Relaxed structures from a DFT study of these cases:
- tetrakis(ethylmethylamido)hafnium adsorbed on a full inhibitor layer of (dimethylamino)trimethylsilane (bound by SiMe3(NMe2) → SiC5H14N* + ½ H2; 1.9 per nm²), less one molecule per cell, on bare Ru(0001)
- the reaction [C5H14NSi]* + Hf(NEtMe)4 → NEtMe* + [C5H14NSi]Hf(NEtMe)3* (Hf(NEtMe)4 = tetrakis(ethylmethylamido)hafnium) at a full inhibitor layer of (dimethylamino)trimethylsilane (bound by SiMe3(NMe2) → SiC5H14N* + ½ H2; 1.9 per nm²) on bare Ru(0001)
- the reaction Hf(NEtMe)4 → C12H31HfN4* + H* (by C-H scission; Hf(NEtMe)4 = tetrakis(ethylmethylamido)hafnium) at a full inhibitor layer of (dimethylamino)trimethylsilane (bound by SiMe3(NMe2) → SiC5H14N* + ½ H2; 1.9 per nm²), less one molecule per cell, on bare Ru(0001)
- the reaction Hf(NEtMe)4 → C12H31HfN4* + H* (by C-H scission; Hf(NEtMe)4 = tetrakis(ethylmethylamido)hafnium) at a full inhibitor layer of (dimethylamino)trimethylsilane (bound by SiMe3(NMe2) → SiC5H14N* + ½ H2; 1.9 per nm²) on bare Ru(0001)
- tetrakis(ethylmethylamido)hafnium adsorbed on a full inhibitor layer of (dimethylamino)trimethylsilane (bound by SiMe3(NMe2) → SiC5H14N* + ½ H2; 1.9 per nm²) on bare Ru(0001)
- the reaction Hf(NEtMe)4 → Hf(NEtMe)3* + NEtMe* (Hf(NEtMe)4 = tetrakis(ethylmethylamido)hafnium) at a full inhibitor layer of (dimethylamino)trimethylsilane (bound by SiMe3(NMe2) → SiC5H14N* + ½ H2; 1.9 per nm²) on bare Ru(0001)

They can include metastable forms and reference structures, such as a clean host or a free molecule. Learned potentials proposed many of the starting structures, and made any amorphous part.

A slab (C27H74HfN7Ru100Si3), relaxed in r2SCAN+rVV10 with the first 50 atoms held:
212
Lattice="13.485 0 0 -6.7425 11.6784 0 0 0 32.5" pbc="T T F"
Ru 0 1.557 6
Ru 2.697 1.557 6
Ru 5.394 1.557 6
Ru 8.091 1.557 6
Ru 10.788 1.557 6
Ru -1.349 3.893 6
Ru 1.348 3.893 6
Ru 4.045 3.893 6
Ru 6.742 3.893 6
Ru 9.439 3.893 6
Ru -2.697 6.229 6
Ru 0 6.229 6
Ru 2.697 6.229 6
Ru 5.394 6.229 6
Ru 8.091 6.229 6
Ru -4.046 8.564 6
Ru -1.349 8.564 6
Ru 1.348 8.564 6
Ru 4.045 8.564 6
Ru 6.742 8.564 6
Ru -5.394 10.9 6
Ru -2.697 10.9 6
Ru 0 10.9 6
Ru 2.697 10.9 6
Ru 5.394 10.9 6
Ru 1.348 0.779 8.126
Ru 4.045 0.779 8.126
Ru 6.742 0.779 8.126
Ru 9.439 0.779 8.126
Ru 12.136 0.779 8.126
Ru 0 3.114 8.126
Ru 2.697 3.114 8.126
Ru 5.394 3.114 8.126
Ru 8.091 3.114 8.126
Ru 10.788 3.114 8.126
Ru -1.349 5.45 8.126
Ru 1.348 5.45 8.126
Ru 4.045 5.45 8.126
Ru 6.742 5.45 8.126
Ru 9.439 5.45 8.126
Ru -2.697 7.786 8.126
Ru 0 7.786 8.126
Ru 2.697 7.786 8.126
Ru 5.394 7.786 8.126
Ru 8.091 7.786 8.126
Ru -4.046 10.121 8.126
Ru -1.349 10.121 8.126
Ru 1.348 10.121 8.126
Ru 4.045 10.121 8.126
Ru 6.742 10.121 8.126
Ru 5.405 1.558 10.236
Ru 4.045 3.887 10.237
Ru 5.396 6.224 10.245
Ru 8.09 6.246 10.217
Ru -4.051 8.563 10.236
Ru -1.343 8.558 10.23
Ru 4.039 8.574 10.246
Ru 6.752 8.572 10.241
Ru 0.004 1.567 10.26
Ru 2.681 1.574 10.262
Ru 8.082 1.561 10.262
Ru 10.802 1.553 10.256
Ru -1.336 3.885 10.25
Ru 1.347 3.883 10.283
Ru 6.746 3.895 10.256
Ru 9.443 3.896 10.254
Ru -2.699 6.228 10.257
Ru 0.004 6.223 10.257
Ru 2.692 6.227 10.256
Ru 1.344 8.574 10.26
Ru -5.395 10.903 10.252
Ru -2.69 10.881 10.253
Ru 0.004 10.882 10.266
Ru 2.69 10.892 10.255
Ru 5.396 10.905 10.25
Ru 1.348 0.747 12.301
Ru 4.018 0.74 12.251
Ru 6.766 0.797 12.285
Ru 9.429 0.819 12.284
Ru 12.116 0.777 12.346
Ru 8.093 3.085 12.295
Ru 10.749 3.123 12.278
Ru -1.351 5.467 12.283
Ru 1.361 5.481 12.292
Ru 4.032 5.504 12.274
Ru 6.75 5.478 12.309
Ru 9.435 5.462 12.33
Ru -2.67 7.789 12.279
Ru -0.006 7.752 12.302
Ru 2.716 7.759 12.294
Ru 5.363 7.811 12.283
Ru -4.078 10.108 12.286
Ru -1.371 10.113 12.347
Ru 4.074 10.096 12.282
Ru 6.758 10.1 12.292
Ru -0.008 3.136 12.41
Ru 2.78 3.15 12.372
Ru 5.364 3.084 12.352
Ru 8.091 7.792 12.377
Ru 1.363 10.119 12.414
C 8.114 6.413 14.013
N 4.158 3.055 14.149
H 8.956 5.613 14.157
H 7.152 5.813 14.193
C 11.589 0.902 14.428
H 3.716 0.983 14.361
C -1.395 10.545 14.433
H 1.623 0.535 14.601
H 10.681 1.496 14.61
H 4.35 5.127 14.562
H -1.131 5.164 14.616
H 0.138 7.194 14.617
H -1.033 11.576 14.563
H 6.547 4.037 14.692
H 9.335 0.163 14.805
N -0.165 3.284 14.753
H 5.514 7.479 14.784
N 1.42 10.099 14.787
H 4.667 11.574 14.83
C 4.089 1.844 14.944
H 11.252 3.793 14.851
H 1.252 4.84 14.929
H 2.382 8.213 14.878
H 3.468 9.604 14.885
H -2.401 10.52 14.858
H 1.911 3.209 15.02
H 7.622 0.462 15.053
C 4.458 4.145 15.059
C -1.257 4.198 15.133
H -3.174 8.533 15.102
H -4.572 9.583 15.186
C 1.074 3.83 15.325
H 5.93 9.116 15.307
C 2.508 9.232 15.259
C 1.699 11.458 15.288
H 5.05 1.536 15.378
Si -0.534 1.633 15.392
Si -0.193 9.581 15.409
C 0.959 0.525 15.477
C -0.243 7.719 15.507
H -6.173 11.182 15.541
C 5.895 4.057 15.588
Si 8.348 7.217 15.694
H -1.271 7.38 15.659
C 5.718 8.095 15.669
C -4.076 8.746 15.684
H 3.357 1.959 15.761
H 3.695 4.163 15.882
H 6.167 3.078 16.034
H -1.242 4.396 16.216
H 6.233 4.914 16.198
H 4.797 8.141 16.262
H 1.567 0.706 16.365
H 1.012 3.893 16.426
H -3.242 5.795 16.375
H 0.356 7.383 16.363
H 2.55 9.209 16.363
H 1.869 11.448 16.376
N 6.793 7.528 16.469
H -3.776 9.048 16.695
H 8.721 5.016 16.805
C 9.244 5.974 16.785
H 8.187 2.894 16.934
H 3.022 6.4 17.12
C -1.043 1.861 17.205
C -0.316 10.124 17.224
H 11.48 2.369 17.307
H -0.462 11.204 17.317
H 4.764 6.221 17.388
H 7.095 9.345 17.552
H 12.338 0.867 17.654
H 2.663 1.981 17.733
C 6.917 8.27 17.718
H -1.196 9.638 17.658
H 3.338 0.346 17.816
H 7.155 1.726 17.79
H -0.306 2.41 17.801
H 9.371 6.319 17.816
H 0.547 9.84 17.836
C 8.018 2.396 17.892
Hf 5.022 3.615 17.903
C 3.779 6.163 17.88
H 8.882 1.754 18.074
H 7.74 7.882 18.322
H 5.995 8.181 18.307
C 3.234 1.291 18.366
N 3.564 4.846 18.466
H 1.5 5.15 18.626
H 3.776 6.96 18.634
N 4.531 1.854 18.713
C 7.86 3.392 19.032
H 8.707 4.091 19.004
N 6.614 4.155 18.997
C 2.324 4.715 19.211
H 2.62 1.106 19.256
H 2.101 3.651 19.331
H 5.03 0.025 19.603
H 6.278 1.252 19.695
H 7.484 5.927 19.741
C 5.199 1.097 19.767
H 5.724 5.816 19.932
H 7.929 2.865 19.997
C 6.652 5.245 19.957
H 2.601 6.435 20.518
C 2.383 5.368 20.588
H 6.791 4.865 20.979
H 1.426 5.259 21.102
C 4.734 1.505 21.16
H 3.159 4.899 21.196
H 3.655 1.387 21.273
H 4.982 2.553 21.343
H 5.219 0.894 21.925

A slab (C27H74HfN7Ru100Si3), relaxed in r2SCAN+rVV10 with the first 50 atoms held:
212
Lattice="13.485 0 0 -6.7425 11.6784 0 0 0 32.5" pbc="T T F"
Ru 0 1.557 6
Ru 2.697 1.557 6
Ru 5.394 1.557 6
Ru 8.091 1.557 6
Ru 10.788 1.557 6
Ru -1.349 3.893 6
Ru 1.348 3.893 6
Ru 4.045 3.893 6
Ru 6.742 3.893 6
Ru 9.439 3.893 6
Ru -2.697 6.229 6
Ru 0 6.229 6
Ru 2.697 6.229 6
Ru 5.394 6.229 6
Ru 8.091 6.229 6
Ru -4.046 8.564 6
Ru -1.349 8.564 6
Ru 1.348 8.564 6
Ru 4.045 8.564 6
Ru 6.742 8.564 6
Ru -5.394 10.9 6
Ru -2.697 10.9 6
Ru 0 10.9 6
Ru 2.697 10.9 6
Ru 5.394 10.9 6
Ru 1.348 0.779 8.126
Ru 4.045 0.779 8.126
Ru 6.742 0.779 8.126
Ru 9.439 0.779 8.126
Ru 12.136 0.779 8.126
Ru 0 3.114 8.126
Ru 2.697 3.114 8.126
Ru 5.394 3.114 8.126
Ru 8.091 3.114 8.126
Ru 10.788 3.114 8.126
Ru -1.349 5.45 8.126
Ru 1.348 5.45 8.126
Ru 4.045 5.45 8.126
Ru 6.742 5.45 8.126
Ru 9.439 5.45 8.126
Ru -2.697 7.786 8.126
Ru 0 7.786 8.126
Ru 2.697 7.786 8.126
Ru 5.394 7.786 8.126
Ru 8.091 7.786 8.126
Ru -4.046 10.121 8.126
Ru -1.349 10.121 8.126
Ru 1.348 10.121 8.126
Ru 4.045 10.121 8.126
Ru 6.742 10.121 8.126
Ru 5.408 1.56 10.242
Ru 10.796 1.553 10.222
Ru 4.043 3.883 10.241
Ru 9.436 3.9 10.248
Ru 0.01 6.227 10.246
Ru 5.397 6.219 10.247
Ru 8.09 6.246 10.22
Ru -1.336 8.56 10.218
Ru 4.042 8.569 10.244
Ru 6.751 8.57 10.243
Ru -5.393 10.9 10.245
Ru -2.697 10.893 10.248
Ru 0.004 1.559 10.261
Ru 2.682 1.569 10.253
Ru 8.087 1.556 10.25
Ru -1.34 3.887 10.255
Ru 1.35 3.882 10.283
Ru 6.742 3.893 10.262
Ru -2.692 6.229 10.258
Ru 2.695 6.223 10.252
Ru -4.044 8.56 10.252
Ru 1.35 8.566 10.256
Ru 0.005 10.893 10.263
Ru 2.695 10.898 10.266
Ru 5.396 10.902 10.255
Ru 1.349 0.74 12.298
Ru 4.038 0.725 12.258
Ru 6.754 0.796 12.29
Ru 9.444 0.799 12.312
Ru 12.124 0.785 12.343
Ru 8.056 3.086 12.288
Ru 10.765 3.103 12.287
Ru -1.339 5.442 12.281
Ru 1.364 5.483 12.288
Ru 4.034 5.498 12.277
Ru 6.753 5.475 12.316
Ru 9.431 5.461 12.317
Ru -2.65 7.789 12.313
Ru 0.006 7.78 12.346
Ru 2.727 7.757 12.291
Ru 5.364 7.814 12.288
Ru -4.086 10.133 12.291
Ru -1.366 10.113 12.317
Ru 4.078 10.093 12.289
Ru 6.752 10.115 12.296
Ru 0.003 3.135 12.401
Ru 2.767 3.123 12.369
Ru 5.363 3.073 12.362
Ru 8.092 7.786 12.367
Ru 1.378 10.122 12.389
C 10.98 1.593 14.018
C 8.144 6.429 14.015
C -1.095 8.589 14.024
H 10.581 2.678 14.139
N 4.129 2.991 14.154
H 8.992 5.644 14.164
H 7.192 5.819 14.204
H -1.441 9.693 14.178
H 3.71 0.9 14.404
H 10.127 1.013 14.436
H -1.955 8.007 14.439
H 4.213 5.068 14.572
H -0.575 5.344 14.613
N -0.261 3.261 14.746
H 6.452 4.198 14.785
H -2.061 4.399 14.82
H 5.609 7.514 14.84
N 1.362 10.059 14.767
H 0.904 0.307 14.914
H 8.141 0.492 14.908
C 4.116 1.78 14.946
H 2.02 6.824 14.902
H 3.171 8.967 14.912
H 3.364 10.714 14.941
H 1.548 4.28 15.032
H -0.208 11.459 14.977
H 1.671 2.523 15.058
C 4.362 4.091 15.072
C -1.015 4.47 15.123
H -5.294 9.689 15.084
Si 0.311 8.661 15.246
H 5.103 1.466 15.331
Si 12.358 1.758 15.25
C 2.732 9.891 15.29
C 0.827 11.325 15.303
C 1.06 3.363 15.376
H -3.627 9.229 15.382
H 6.271 11.098 15.519
C 0.064 0.37 15.613
C 5.776 4.075 15.646
C 1.376 7.196 15.704
Si 8.323 7.286 15.686
C -4.654 9.082 15.728
H 3.404 1.895 15.799
H 3.574 4.07 15.869
C 5.611 7.678 15.924
H 6.125 3.082 15.989
H 0.719 6.382 16.018
H -2.94 6.323 16.079
H 5.526 8.766 16.091
H -0.969 4.642 16.21
H 4.699 7.213 16.327
H 6.011 4.872 16.366
H 2.742 9.883 16.393
H 0.872 11.336 16.402
H 0.981 3.385 16.477
N 6.795 7.103 16.538
H 0.443 0.45 16.64
H 1.99 7.476 16.568
C 9.619 6.336 16.663
H 9.326 5.295 16.833
H -4.731 9.453 16.758
H -1.148 9.951 16.839
C 11.589 2.123 16.941
H 10.816 2.893 16.895
H 8.031 3.061 16.875
C -0.472 9.097 16.914
H -2.973 11.004 17.19
H 2.706 0.727 17.268
H 11.128 1.202 17.316
H -1.065 8.24 17.251
H 7.184 1.62 17.476
H -3.636 6.797 17.627
H -1.149 2.432 17.68
C 7.904 2.407 17.738
Hf 4.702 2.884 17.711
H 2.027 5.364 17.7
H 3.785 5.501 17.725
H 0.267 9.314 17.692
C 3.438 0.146 17.835
H 8.856 1.903 17.901
C 6.784 7.307 17.973
N 4.556 0.971 18.286
C 2.922 5.109 18.28
H 6.8 8.374 18.259
H 7.639 6.816 18.442
H 5.871 6.875 18.407
N 3.036 3.67 18.473
H -3.841 11.387 18.686
H 0.976 3.46 18.772
C 7.489 3.17 18.987
N 6.084 3.563 19.014
H 1.934 2.012 19.068
H 8.122 4.066 19.087
H -1.344 10.893 19.053
C 1.919 3.096 19.207
H 2.891 5.659 19.228
C 5.356 0.282 19.299
H 6.385 0.649 19.264
H 7.697 2.555 19.878
C 5.82 4.361 20.2
H 4.774 4.659 20.245
H 6.442 5.266 20.214
C 4.807 0.477 20.707
C 1.942 3.409 20.7
H 3.764 0.159 20.774
H 1.898 4.482 20.889
H 4.86 1.531 20.985
H 6.052 3.794 21.113
H 1.083 2.951 21.194
H 2.851 3.015 21.157
H -1.36 11.575 21.434

A slab (C15H42N3Ru100Si3), relaxed in r2SCAN+rVV10 with the first 50 atoms held:
163
Lattice="13.485 0 0 -6.7425 11.6784 0 0 0 25" pbc="T T F"
Ru 0 1.557 6
Ru 2.697 1.557 6
Ru 5.394 1.557 6
Ru 8.091 1.557 6
Ru 10.788 1.557 6
Ru -1.349 3.893 6
Ru 1.348 3.893 6
Ru 4.045 3.893 6
Ru 6.742 3.893 6
Ru 9.439 3.893 6
Ru -2.697 6.229 6
Ru 0 6.229 6
Ru 2.697 6.229 6
Ru 5.394 6.229 6
Ru 8.091 6.229 6
Ru -4.046 8.564 6
Ru -1.349 8.564 6
Ru 1.348 8.564 6
Ru 4.045 8.564 6
Ru 6.742 8.564 6
Ru -5.394 10.9 6
Ru -2.697 10.9 6
Ru 0 10.9 6
Ru 2.697 10.9 6
Ru 5.394 10.9 6
Ru 1.348 0.779 8.126
Ru 4.045 0.779 8.126
Ru 6.742 0.779 8.126
Ru 9.439 0.779 8.126
Ru 12.136 0.779 8.126
Ru 0 3.114 8.126
Ru 2.697 3.114 8.126
Ru 5.394 3.114 8.126
Ru 8.091 3.114 8.126
Ru 10.788 3.114 8.126
Ru -1.349 5.45 8.126
Ru 1.348 5.45 8.126
Ru 4.045 5.45 8.126
Ru 6.742 5.45 8.126
Ru 9.439 5.45 8.126
Ru -2.697 7.786 8.126
Ru 0 7.786 8.126
Ru 2.697 7.786 8.126
Ru 5.394 7.786 8.126
Ru 8.091 7.786 8.126
Ru -4.046 10.121 8.126
Ru -1.349 10.121 8.126
Ru 1.348 10.121 8.126
Ru 4.045 10.121 8.126
Ru 6.742 10.121 8.126
Ru 10.798 1.555 10.226
Ru 9.435 3.903 10.243
Ru 0.007 6.231 10.246
Ru 8.088 6.243 10.222
Ru -1.338 8.562 10.22
Ru 4.04 8.565 10.25
Ru 6.751 8.564 10.249
Ru -5.395 10.896 10.248
Ru -2.701 10.907 10.249
Ru 0.005 1.558 10.255
Ru 2.695 1.56 10.255
Ru 5.394 1.558 10.256
Ru 8.088 1.553 10.253
Ru -1.337 3.887 10.252
Ru 1.347 3.891 10.258
Ru 4.043 3.89 10.251
Ru 6.736 3.898 10.253
Ru -2.691 6.227 10.263
Ru 2.7 6.227 10.258
Ru 5.395 6.221 10.254
Ru -4.047 8.559 10.257
Ru 1.353 8.566 10.257
Ru 0.005 10.896 10.26
Ru 2.693 10.899 10.265
Ru 5.398 10.899 10.255
Ru 1.371 0.748 12.293
Ru 4.038 0.789 12.299
Ru 6.722 0.811 12.294
Ru 9.459 0.804 12.304
Ru 12.124 0.791 12.335
Ru 2.722 3.115 12.301
Ru 5.396 3.102 12.307
Ru 8.059 3.09 12.279
Ru 10.77 3.11 12.29
Ru -1.344 5.439 12.285
Ru 4.038 5.445 12.3
Ru 1.37 5.479 12.286
Ru 6.735 5.453 12.332
Ru 9.433 5.458 12.316
Ru -2.654 7.787 12.312
Ru -0.006 7.797 12.343
Ru 2.722 7.757 12.297
Ru 5.361 7.81 12.295
Ru -4.082 10.137 12.295
Ru -1.371 10.12 12.307
Ru 4.075 10.097 12.29
Ru 6.746 10.107 12.296
Ru 0.034 3.123 12.392
Ru 8.087 7.778 12.373
Ru 1.376 10.12 12.39
C 11.046 1.632 14.028
C 8.096 6.344 13.985
C -1.09 8.614 14.031
H 8.978 5.596 14.148
H 10.675 2.727 14.154
H 7.181 5.678 14.224
H -1.473 9.708 14.163
H 10.195 1.073 14.47
H -1.941 8.024 14.451
H -0.196 5.287 14.633
N -0.066 3.183 14.705
N 1.341 10.124 14.737
H 0.809 0.121 14.843
H 8.167 0.562 14.779
H -1.76 4.469 14.793
H 5.576 7.381 14.815
H 3.366 10.723 14.842
H 3.118 8.984 14.95
H -0.201 11.58 14.913
H 1.836 2.282 14.985
H 1.842 4.05 14.959
H 1.875 6.848 15.006
C -0.714 4.446 15.113
H -5.45 9.605 15.133
H -3.748 9.178 15.173
C 0.838 11.431 15.221
Si 12.439 1.76 15.264
C 1.289 3.17 15.303
Si 0.264 8.772 15.311
C 2.713 9.948 15.258
C 0.046 0.297 15.607
H 6.166 11.075 15.637
Si 8.279 7.203 15.676
C -4.71 9.004 15.664
C 1.297 7.303 15.815
C 5.55 7.482 15.907
H -2.964 6.254 15.982
H 5.37 8.548 16.136
H -0.674 4.582 16.202
H 0.635 6.541 16.232
H 4.682 6.91 16.261
H 0.903 11.502 16.315
H 1.234 3.196 16.402
H 2.738 10.022 16.356
N 6.77 6.98 16.505
H 0.538 0.403 16.579
C 9.615 6.262 16.597
H 1.98 7.601 16.616
H -4.638 9.371 16.695
H 9.326 5.222 16.774
H -1.252 10.157 16.768
C 11.673 2.201 16.926
H 10.93 2.998 16.857
C -0.57 9.316 16.908
H 11.166 1.312 17.315
H -1.162 8.474 17.279
H -3.611 6.721 17.554
H -1.065 2.493 17.669
H 0.144 9.58 17.693
C 6.721 7.047 17.951
H 5.865 6.471 18.324
H 6.609 8.079 18.326
H 7.623 6.623 18.392

A slab (C27H74HfN7Ru100Si3), relaxed in r2SCAN+rVV10 with the first 50 atoms held:
212
Lattice="13.485 0 0 -6.7425 11.6784 0 0 0 32.5" pbc="T T F"
Ru 0 1.557 6
Ru 2.697 1.557 6
Ru 5.394 1.557 6
Ru 8.091 1.557 6
Ru 10.788 1.557 6
Ru -1.349 3.893 6
Ru 1.348 3.893 6
Ru 4.045 3.893 6
Ru 6.742 3.893 6
Ru 9.439 3.893 6
Ru -2.697 6.229 6
Ru 0 6.229 6
Ru 2.697 6.229 6
Ru 5.394 6.229 6
Ru 8.091 6.229 6
Ru -4.046 8.564 6
Ru -1.349 8.564 6
Ru 1.348 8.564 6
Ru 4.045 8.564 6
Ru 6.742 8.564 6
Ru -5.394 10.9 6
Ru -2.697 10.9 6
Ru 0 10.9 6
Ru 2.697 10.9 6
Ru 5.394 10.9 6
Ru 1.348 0.779 8.126
Ru 4.045 0.779 8.126
Ru 6.742 0.779 8.126
Ru 9.439 0.779 8.126
Ru 12.136 0.779 8.126
Ru 0 3.114 8.126
Ru 2.697 3.114 8.126
Ru 5.394 3.114 8.126
Ru 8.091 3.114 8.126
Ru 10.788 3.114 8.126
Ru -1.349 5.45 8.126
Ru 1.348 5.45 8.126
Ru 4.045 5.45 8.126
Ru 6.742 5.45 8.126
Ru 9.439 5.45 8.126
Ru -2.697 7.786 8.126
Ru 0 7.786 8.126
Ru 2.697 7.786 8.126
Ru 5.394 7.786 8.126
Ru 8.091 7.786 8.126
Ru -4.046 10.121 8.126
Ru -1.349 10.121 8.126
Ru 1.348 10.121 8.126
Ru 4.045 10.121 8.126
Ru 6.742 10.121 8.126
Ru 6.73 3.892 10.249
Ru 0.002 6.228 10.242
Ru 5.393 6.227 10.235
Ru -4.059 8.556 10.217
Ru -1.347 8.552 10.227
Ru 4.044 8.567 10.24
Ru 6.745 8.563 10.249
Ru -5.403 10.916 10.248
Ru -2.693 10.895 10.244
Ru 5.393 10.906 10.25
Ru -0.002 1.57 10.264
Ru 2.684 1.566 10.255
Ru 5.397 1.582 10.26
Ru 8.087 1.558 10.253
Ru 10.787 1.558 10.256
Ru -1.341 3.894 10.257
Ru 1.345 3.887 10.263
Ru 4.059 3.894 10.258
Ru 9.438 3.892 10.254
Ru -2.699 6.229 10.25
Ru 2.701 6.227 10.264
Ru 8.083 6.237 10.252
Ru 1.346 8.567 10.258
Ru 0.011 10.881 10.256
Ru 2.691 10.895 10.25
Ru 6.742 0.742 12.292
Ru 4.027 0.773 12.269
Ru 9.462 0.798 12.29
Ru 12.111 0.759 12.299
Ru 2.711 3.141 12.291
Ru 8.127 3.128 12.295
Ru 10.753 3.124 12.293
Ru 9.45 5.421 12.287
Ru -1.362 5.481 12.278
Ru 1.359 5.478 12.295
Ru 4.043 5.474 12.297
Ru 6.75 5.477 12.294
Ru -2.712 7.781 12.307
Ru -0.005 7.762 12.29
Ru 2.728 7.76 12.291
Ru 5.395 7.789 12.298
Ru -4.054 10.114 12.28
Ru 4.079 10.115 12.28
Ru 6.701 10.129 12.279
Ru -1.32 10.152 12.313
Ru 1.341 0.789 12.376
Ru -0.023 3.15 12.403
Ru 8.094 7.792 12.383
Ru 1.403 10.093 12.406
Ru 5.419 3.117 12.454
C -4.197 8.612 14.009
H -3.954 9.749 14.134
C -1.088 11.235 14.144
H 6.4 0.42 14.197
H -3.195 8.129 14.248
C 1.526 0.785 14.532
N 5.465 3.066 14.456
H 3.399 3.02 14.611
H 0.658 5.368 14.623
H 7.543 5.519 14.604
H -2.002 11.662 14.597
H 7.546 2.906 14.748
N -0.089 3.395 14.738
H -0.564 7.645 14.677
N 1.52 10.077 14.749
H 11.619 0.785 14.751
H 2.55 1.025 14.839
H 11.272 3.244 14.823
H -1.564 4.89 14.788
H 3.257 11.248 14.805
H -5.394 11.426 14.844
H 8.509 0.511 14.899
H 1.89 4.128 14.895
H 9.841 5.933 14.854
H 1.826 7.977 14.868
H 3.296 8.957 14.917
H 6.488 9.944 15
C -1.403 3.881 15.19
C 0.879 4.425 15.152
H 5.823 8.361 15.232
C 2.251 11.267 15.229
C 6.597 2.707 15.266
C 4.272 3.125 15.273
C 2.256 8.902 15.258
Si -0.195 10.083 15.293
H 4.073 5.271 15.383
H 6.584 1.641 15.542
Si 0.302 1.778 15.472
C -0.726 8.308 15.538
C 7.271 5.846 15.621
H 6.328 6.38 15.565
Si 8.315 8.441 15.57
C 6.565 9.053 15.635
C 12.152 0.912 15.703
H -1.799 8.29 15.736
C 9.653 6.046 15.938
H 4.241 2.259 15.963
C 4.146 4.42 16.072
H 5.565 11.595 16.124
H 6.606 3.247 16.223
H 0.815 4.622 16.233
N 8.343 6.713 16.173
H -1.448 3.929 16.294
H 7.172 4.967 16.254
H 2.332 11.268 16.327
H 11.494 1.465 16.376
H 9.645 5.039 16.372
H -3.009 6.626 16.368
H -0.211 7.888 16.407
H 2.246 8.878 16.361
H 3.261 4.407 16.713
H 5.014 4.562 16.717
H 6.301 9.341 16.658
H -4.486 10.45 16.744
H 9.108 2.879 16.812
H -3.188 9.292 16.912
C -4.272 9.392 16.938
H 6.779 0.142 17.12
C -0.259 10.771 17.057
C 0.932 2.117 17.224
H 1.936 2.549 17.236
H -1.289 10.705 17.424
H 0.369 10.198 17.747
H 0.986 1.159 17.753
C 9.098 2.533 17.849
H 0.272 2.771 17.804
H 5.764 6.435 17.752
H 8.205 1.922 17.987
H 9.965 1.884 17.997
H -1.26 5.712 17.962
H 5.107 8.05 17.979
H -4.617 9.209 17.965
H -2.128 8.033 18.091
Hf 8.388 6.572 18.395
H 6.435 3.205 18.494
C 5.598 7.219 18.501
H -0.022 6.815 18.565
H 10.072 4.263 18.671
C 9.148 3.695 18.838
N 8.01 4.614 18.765
C -0.989 6.362 18.797
C -2.045 7.444 19.006
N 6.847 7.637 19.129
C 6.774 3.983 19.19
H 4.892 6.814 19.238
H 5.972 4.716 19.273
N -3.359 6.931 19.359
H 6.271 9.617 19.463
H -0.857 5.741 19.685
H -1.709 8.143 19.787
H 9.218 3.289 19.86
C 6.621 8.746 20.04
H 6.896 3.51 20.175
H -4.79 9.362 20.217
C -3.409 6.408 20.72
H 5.796 8.487 20.72
H -2.727 5.563 20.874
C 7.841 9.124 20.855
H 9.068 6.05 20.963
H -3.157 7.189 21.45
H 8.135 8.311 21.519
H 7.624 10 21.468
